Relaxed surfaces of Ti5VRh6 (Immm)

Miller indices refer to the conventional cell with roughly a = 4.1 Å, b = 6.8 Å, c = 12.0 Å. A slab's termination, or an adsorbate's site, needn't be the most stable one. Unless it was free, the lattice is the bulk crystal's, which may come from another functional.

A (123) slab (30 Rh, 25 Ti and 5 V atoms), relaxed in LDA:
60
Lattice="7.1725 0 0 0.9019 10.5954 0 0 0 23.8046" pbc="T T F"
Ti 4.605 6.237 7.428
Ti 2.246 7.979 7.43
Ti 7.108 9.843 7.405
Ti 2.041 2.632 7.549
Ti 6.948 4.452 7.534
Rh 1.629 0.005 7.649
V 4.091 0.957 7.577
Rh 6.559 1.859 7.657
Rh 4.41 3.658 7.65
Rh 2.161 5.34 7.74
Rh 7.05 7.084 7.718
Rh 4.769 8.849 7.671
Ti 0.393 0.898 9.6
Rh 5.693 5.367 9.605
Rh 3.511 7.136 9.558
Rh 1.229 8.883 9.582
Ti 3.634 9.677 9.649
Ti 5.252 2.725 9.675
Rh 0.716 3.522 9.714
Rh 6.081 10.57 9.7
Rh 2.914 1.685 9.782
V 3.221 4.444 9.826
Ti 6.015 7.921 9.754
Ti 1.153 6.171 9.894
Rh 2.407 10.483 11.735
Rh 6.396 1.609 11.797
Ti 6.38 4.237 11.829
Ti 4.053 6.014 11.823
Rh 4.605 8.66 11.807
Ti 1.617 2.402 11.902
V 2.068 7.7 11.902
Ti 4.026 0.568 11.976
Rh 4.01 3.196 12.008
Rh 6.703 6.74 11.998
Ti 7.255 9.386 11.982
Rh 1.728 4.917 12.069
Ti 2.983 9.229 13.911
V 7.185 0.361 13.979
Rh 0.32 3.119 14.023
Rh 2.518 1.282 14.091
Ti 5.155 2.08 14.13
Rh 5.227 4.83 14.105
Ti 5.293 7.479 14.05
Ti 2.84 3.907 14.204
Ti 0.501 5.723 14.155
Rh 2.907 6.517 14.222
Rh 7.797 8.264 14.247
Rh 5.615 10.033 14.199
Rh 3.847 2.946 16.148
Rh 6.539 6.551 16.133
Rh 4.258 8.316 16.087
Rh 1.975 10.06 16.064
Rh 5.996 1.146 16.154
V 6.315 3.848 16.227
Rh 1.604 4.8 16.156
Ti 3.458 0.352 16.27
Ti 1.192 2.173 16.256
Ti 4.2 5.557 16.4
Ti 1.89 7.421 16.375
Ti 6.703 9.163 16.376

A (100) slab (30 Rh, 25 Ti and 5 V atoms), relaxed in LDA:
60
Lattice="6.8057 0 0 0 11.9487 0 0 0 22.8707" pbc="T T F"
Ti 3.403 5.974 7.168
Ti 0 2.173 7.269
Ti 0 9.776 7.269
Rh 1.482 0 7.431
Rh 5.324 0 7.431
Ti 3.403 1.678 7.433
Ti 3.403 10.27 7.433
Rh 1.771 4.011 7.465
Rh 5.035 4.011 7.465
V 0 5.974 7.527
Rh 1.771 7.937 7.465
Rh 5.035 7.937 7.465
Ti 3.403 3.806 9.344
Ti 3.403 8.143 9.344
Ti 0 0 9.374
V 3.403 0 9.416
Rh 1.55 1.99 9.38
Rh 5.256 1.99 9.38
Rh 1.949 5.974 9.377
Rh 4.857 5.974 9.377
Rh 1.55 9.959 9.38
Rh 5.256 9.959 9.38
Ti 0 4.267 9.46
Ti 0 7.682 9.46
Rh 1.484 0 11.435
Rh 5.322 0 11.435
Ti 3.403 1.694 11.435
Ti 0 2.197 11.435
Rh 1.849 3.978 11.435
Rh 4.957 3.978 11.435
V 0 5.974 11.435
Ti 3.403 5.974 11.435
Rh 1.849 7.971 11.435
Rh 4.957 7.971 11.435
Ti 0 9.752 11.435
Ti 3.403 10.255 11.435
Ti 0 4.267 13.41
Ti 0 7.682 13.41
Ti 0 0 13.497
V 3.403 0 13.455
Rh 1.55 1.99 13.49
Rh 5.256 1.99 13.49
Ti 3.403 3.806 13.526
Rh 1.949 5.974 13.494
Rh 4.857 5.974 13.494
Ti 3.403 8.143 13.526
Rh 1.55 9.959 13.49
Rh 5.256 9.959 13.49
V 0 5.974 15.344
Rh 1.482 0 15.44
Rh 5.324 0 15.44
Ti 3.403 1.678 15.438
Rh 1.771 4.011 15.406
Rh 5.035 4.011 15.406
Rh 1.771 7.937 15.406
Rh 5.035 7.937 15.406
Ti 3.403 10.27 15.438
Ti 0 2.173 15.602
Ti 0 9.776 15.602
Ti 3.403 5.974 15.703

A (001) slab (12 Rh, 10 Ti and 2 V atoms), relaxed in LDA:
24
Lattice="4.0853 0 0 0 6.8057 0 0 0 25.1217" pbc="T T F"
Ti 2.043 0 7.373
Rh 0 1.6 7.674
Rh 0 5.205 7.674
Ti 2.043 3.403 7.898
Ti 0 0 9.526
Rh 2.043 1.477 9.579
V 0 3.403 9.587
Rh 2.043 5.328 9.579
Ti 2.043 3.403 11.263
Rh 0 1.578 11.559
Rh 0 5.228 11.559
Ti 2.043 0 11.777
Ti 0 3.403 13.345
Rh 2.043 1.825 13.563
Rh 2.043 4.981 13.563
Ti 0 0 13.859
V 2.043 0 15.535
Rh 0 1.926 15.542
Rh 0 4.88 15.542
Ti 2.043 3.403 15.595
Ti 0 0 17.223
Rh 2.043 1.802 17.447
Rh 2.043 5.003 17.447
Ti 0 3.403 17.749

A (112) slab (48 Rh, 40 Ti and 8 V atoms), relaxed in LDA:
96
Lattice="7.9377 0 0 -3.7324 13.8509 0 0 0 26.7867" pbc="T T F"
Rh 4.72 5.646 7.79
V 3.116 7.604 7.825
Rh 2.86 12.626 7.771
Ti 5.902 3.284 8.09
Ti 4.084 10.332 8.139
Rh -0.318 1.401 8.236
Rh 5.574 8.29 8.18
Ti -0.876 6.068 8.317
Ti -2.752 13.036 8.412
Ti 2.041 1.911 8.684
Ti 0.037 8.828 8.702
Rh 0.426 4.01 8.793
Rh -1.4 10.934 8.77
Ti 3.006 4.602 9.126
Ti 1.15 11.505 9.125
Rh 1.436 6.65 9.193
Rh -0.413 13.587 9.222
Rh 2.452 9.219 9.616
Ti 5.945 0.312 9.663
Rh 4.358 2.352 9.676
Ti 4.201 7.135 9.885
Rh 5.697 4.798 10.148
Rh 3.697 11.809 10.179
V 7.117 2.584 10.496
Rh -1.045 7.386 10.512
V 5.227 9.56 10.465
Rh 0.759 0.487 10.567
Rh 1.866 3.01 10.99
Rh 0.025 9.951 10.979
Ti 0.234 5.028 11.101
Ti -1.6 11.975 11.071
Ti 3.136 0.778 11.436
Ti 1.269 7.708 11.503
Rh 1.053 12.573 11.486
Rh 2.819 5.632 11.56
Ti 4.184 3.568 11.846
Ti 2.346 10.471 11.843
Rh 5.538 1.411 12.183
Ti 5.267 6.342 12.249
Rh 3.653 8.355 12.224
Ti 3.404 13.282 12.286
Ti -1.62 9.026 12.721
Rh 4.662 10.978 12.739
Ti 0.279 2.115 12.822
Rh 6.512 4.033 12.765
Rh -0.29 6.62 13.204
Rh -2.157 13.559 13.203
V 1.277 4.423 13.436
V -0.568 11.361 13.351
Rh 2.866 2.225 13.584
Rh 0.999 9.164 13.583
Rh 3.985 4.806 14.048
Rh 2.135 11.75 14.022
Ti 0.43 13.669 13.965
Ti 2.329 6.758 14.066
Ti 5.243 2.501 14.501
Ti 3.38 9.441 14.538
Rh 6.842 0.521 14.603
Rh 4.994 7.428 14.563
Ti 6.301 5.312 14.943
Ti 4.463 12.215 14.941
Rh -2.11 10.151 15.227
Rh -0.344 3.21 15.301
Ti -0.56 8.075 15.284
Ti 1.306 1.154 15.351
Ti 2.309 3.808 15.715
Ti 0.476 10.755 15.686
Rh 0.684 5.832 15.807
Rh -1.157 12.773 15.797
Rh 3.682 1.445 16.22
V 3.419 6.223 16.321
Rh 1.754 8.397 16.275
V 1.53 13.2 16.291
Rh 4.95 3.974 16.608
Rh 2.95 10.985 16.639
Ti 4.446 8.648 16.902
Ti 6.435 1.62 17.124
Rh 4.288 13.431 17.11
Rh -1.743 6.565 17.17
Rh 1.122 2.196 17.565
Rh -0.727 9.133 17.594
Ti -0.441 4.278 17.662
Ti -2.296 11.182 17.661
Rh 2.109 4.849 18.016
Rh 0.283 11.773 17.994
Ti 2.4 0.022 18.103
Ti 0.673 6.955 18.085
Ti 3.461 2.747 18.375
Ti 1.585 9.715 18.47
Rh 4.759 0.531 18.551
Ti 4.563 5.451 18.648
Rh 3.073 7.493 18.606
Ti 2.745 12.499 18.697
Rh 5.787 3.157 19.016
V 5.531 8.18 18.962
Rh 3.927 10.137 18.997
